Relaxed structures from a DFT study of the etch step (*N)2(*NH)SiF + H2O(g) → (*N)2SiF(OH)···*NH2 (H2O adding across the Si-N back bond (to *NH); biaxially strained by +4%) on β-Si3N4(0001) with 6.0 NH2 and 6.0 NH per nm²

They can include metastable forms, forms that only their symmetry keeps from distorting, and reference structures, such as a clean host or a free molecule. Many lattices were held, and may come from another functional. Learned potentials proposed many of the starting structures, and made any amorphous part.

A slab (1 F, 45 H, 68 N, 1 O and 45 Si atoms), relaxed in r2SCAN+rVV10 with the first 60 atoms held:
160
Lattice="13.6845 0 0 -6.8422 11.8511 0 0 0 25" pbc="T T F"
H 11.343 1.016 6
H 7.133 1.415 6
H 2.05 1.52 6
H 4.501 4.966 6
H 0.291 5.365 6
H 8.892 5.47 6
H -2.341 8.916 6
H 7.133 9.316 6
H 2.05 9.421 6
H 4.728 1.94 6.36
H -0.684 2.836 6.36
H 9.639 3.125 6.359
H -2.114 5.891 6.36
H 6.159 6.786 6.36
H 2.797 7.075 6.359
H 4.728 9.841 6.36
H -0.684 10.736 6.36
H -4.045 11.026 6.359
N 9.123 0 7.197
Si 10.906 0.221 7.197
Si 8.04 1.434 7.197
Si 1.581 2.296 7.197
N -0.212 2.488 7.197
N 4.794 2.523 7.197
N 9.102 2.89 7.197
N 2.281 3.95 7.197
Si 4.064 4.171 7.197
Si 1.198 5.384 7.197
Si 8.423 6.246 7.197
N 6.631 6.438 7.197
N -2.049 6.474 7.197
N 2.26 6.84 7.197
N -4.561 7.901 7.197
Si -2.779 8.122 7.197
Si 8.04 9.334 7.197
Si 1.581 10.196 7.197
N -0.211 10.389 7.197
N 4.794 10.424 7.197
N -4.582 10.79 7.197
N 4.561 0 8.649
N 11.424 1.061 8.649
N 2.049 1.427 8.649
N 7.054 1.462 8.649
Si 5.262 1.655 8.649
Si -1.198 2.517 8.649
Si 9.621 3.729 8.649
N -2.281 3.95 8.649
N 4.582 5.011 8.649
N 0.212 5.413 8.649
N 8.891 5.378 8.649
Si -1.581 5.605 8.649
Si 5.645 6.467 8.649
Si 2.779 7.68 8.649
N 4.561 7.901 8.649
N -2.26 8.961 8.649
N 2.049 9.328 8.649
N 7.054 9.363 8.649
Si 5.262 9.555 8.649
Si -1.198 10.418 8.649
Si -4.064 11.63 8.649
Si 10.907 0.179 10.073
Si 8.078 1.43 10.066
Si 1.556 2.295 10.122
N -0.231 2.501 10.073
N 4.806 2.521 10.075
N 9.106 2.894 10.072
N 2.28 3.938 10.118
Si 4.057 4.145 10.077
Si 1.226 5.381 10.075
Si 8.394 6.271 10.073
N 6.617 6.439 10.077
N -2.03 6.476 10.075
N 2.257 6.844 10.075
N -4.558 7.902 10.107
Si -2.779 8.101 10.08
Si 8.072 9.351 10.077
Si 1.555 10.203 10.079
N -0.22 10.387 10.078
N 4.807 10.412 10.079
N -4.569 10.8 10.083
N 2.293 11.838 10.104
Si -1.303 2.536 11.445
N 11.434 1.048 11.518
N 7.089 1.439 11.497
Si 5.326 1.649 11.515
Si 9.602 3.778 11.51
N 4.555 5.028 11.502
N 0.22 5.371 11.516
N 8.864 5.381 11.508
Si -1.553 5.595 11.518
Si 5.604 6.455 11.524
Si 2.784 7.693 11.527
N -2.252 8.962 11.514
N 2.037 9.313 11.515
N 7.061 9.356 11.509
Si 5.297 9.517 11.521
Si -1.232 10.423 11.528
Si -4.054 11.669 11.545
N 4.574 0.023 11.624
N 1.984 1.399 11.57
N 11.37 3.975 11.587
N 4.557 7.898 11.626
N -0.228 2.635 12.837
N 4.93 2.673 12.835
N 9.113 2.797 12.846
Si 10.87 0.177 12.941
Si 8.089 1.395 12.921
Si 4.045 4.151 12.932
Si 1.271 5.284 12.929
Si 8.421 6.293 12.931
N -2.136 6.515 12.853
N 6.699 6.492 12.859
N 2.278 6.697 12.854
Si -2.824 8.115 12.935
Si 8.08 9.299 12.934
Si 1.592 10.233 12.932
N -0.129 10.449 12.861
N 4.727 10.452 12.854
N -4.577 10.681 12.853
N 2.301 3.859 13.12
N 9.124 7.891 13.074
N 2.292 11.845 13.068
Si 1.702 2.171 13.17
H -0.363 3.548 13.307
H -0.643 2.02 13.538
H -2.574 5.904 13.545
H 3.027 6.633 13.549
H 4.656 2.075 13.61
H 9.813 2.826 13.584
H 6.386 7.171 13.556
H 4.309 9.845 13.562
H -3.939 10.745 13.643
H -0.449 11.118 13.564
F 3.046 1.395 13.881
N 7.114 1.343 14.345
N 4.451 5.082 14.33
N 0.201 5.2 14.278
N 8.982 5.431 14.323
N -2.351 9.001 14.335
N 7.061 9.225 14.328
N 2.163 9.376 14.315
N 11.383 0.996 14.377
H 8.636 4.482 14.418
H 5.427 5.329 14.441
H -0.489 5.934 14.383
H 1.888 8.403 14.384
H -1.369 9.242 14.397
H 6.382 9.972 14.412
H 6.512 2.138 14.516
O 0.889 1.595 14.579
H 12.306 0.809 14.756
H 10.713 1.044 15.131
H 1.527 1.126 15.123
H 7.575 1.045 15.193
H 4.043 4.776 15.202
H 0.564 4.873 15.162
H 8.899 5.928 15.2
H -2.699 8.661 15.221
H 7.539 9.078 15.207
H 2.093 9.84 15.209
